Relaxed point defects in TaCuGa (Cmcm)

Each is one defect in a periodic cell, named by the atoms that it adds and removes. Nearby atoms may have rearranged, and its site needn't be the most stable one. Unless it was free, the lattice is the bulk crystal's, which may come from another functional.

One interstitial N atom (Cu16Ga16NTa16), relaxed in r2SCAN with the lattice free:
49
Lattice="5.0556 -0.0326 7.999 5.0995 -0.0439 -8.027 5.0137 8.4382 -0.0079" pbc="T T T"
Ga 6.348 0.67 -6.09
Cu 7.568 2.738 -6.095
Ga 8.911 4.846 -6.036
Cu 10.139 6.925 -6.016
Ta 5.054 2.795 -4.583
Ta 7.628 6.958 -4.576
Cu 7.594 4.129 -4.034
Cu 10.123 8.389 -4.04
Ta 10.129 5.51 -3.513
Ta 7.403 1.438 -3.381
Ga 8.821 7.647 -2.052
Ga 11.431 7.615 -2.092
Cu 5.015 1.392 -2.002
Ga 8.885 3.407 -2.028
Ga 3.796 3.472 -2.035
Ga 6.254 3.507 -1.97
Cu 7.605 5.587 -2.044
Ga 6.348 7.642 -1.948
Ta 7.622 1.331 -0.557
Ta 2.516 1.376 -0.606
Ta 10.127 5.525 -0.6
Ta 5.052 5.555 -0.52
Cu 10.211 8.297 -0.114
Cu 7.614 4.173 -0.014
Cu 4.999 8.398 0.008
Ta 10.128 2.742 0.485
Ta 5.068 2.781 0.51
Ta 12.671 6.93 0.506
Ta 7.561 6.982 0.508
Ga 3.793 0.667 1.601
Ga 6.413 0.634 1.908
Cu 10.156 6.927 1.92
Ga 8.853 0.651 1.973
Cu 7.582 2.731 1.973
Ga 6.291 4.904 1.992
Ga 8.876 4.903 1.984
Ga 11.359 4.86 1.956
Ta 4.954 2.599 3.418
Ta 7.702 7.154 3.415
N 3.739 0.756 3.568
Cu 7.567 4.165 3.961
Cu 10.344 8.242 3.999
Ta 7.605 1.324 4.494
Ta 10.107 5.556 4.503
Ga 6.264 3.431 5.946
Cu 7.551 5.594 5.94
Cu 5.062 1.35 6.032
Ga 8.815 7.602 6.08
Cu 7.559 4.192 7.955
